Relaxed structures from a DFT study of a free-standing 0.42 nm diameter [100] nanowire of CoSi2 (Fm-3m); 6 atoms per repeat

They can include metastable forms, forms that only their symmetry keeps from distorting, and reference structures, such as a clean host or a free molecule. Many lattices were held, and may come from another functional.

A wire (2 Co and 4 Si atoms), relaxed in PBEsol:
6
Lattice="5.3132 0 0 0 13.7 0 0 -6.85 11.8645" pbc="T F F"
Co 0.005 2.515 5.04
Si 1.369 4.275 5.014
Si 4.017 4.32 5.057
Si 3.963 2.531 6.807
Co 2.662 4.335 6.825
Si 1.298 2.575 6.85

A wire (2 Co and 4 Si atoms), relaxed in r2SCAN:
6
Lattice="5.3132 0 0 0 13.7 0 0 -6.85 11.8645" pbc="T F F"
Co 0 2.514 5.023
Si 1.328 4.3 5.057
Si 3.985 4.3 5.057
Si 1.329 2.55 6.808
Si 3.985 2.55 6.808
Co 2.657 4.336 6.842

A wire (2 Co and 4 Si atoms, net moment 2 μB), relaxed in r2SCAN:
6
Lattice="5.3132 0 0 0 13.7 0 0 -6.85 11.8645" pbc="T F F"
Co 0 2.423 5.14
Si 1.174 4.344 5.117
Si 4.139 4.344 5.117
Si 1.482 2.506 6.747
Si 3.831 2.506 6.747
Co 2.657 4.427 6.724
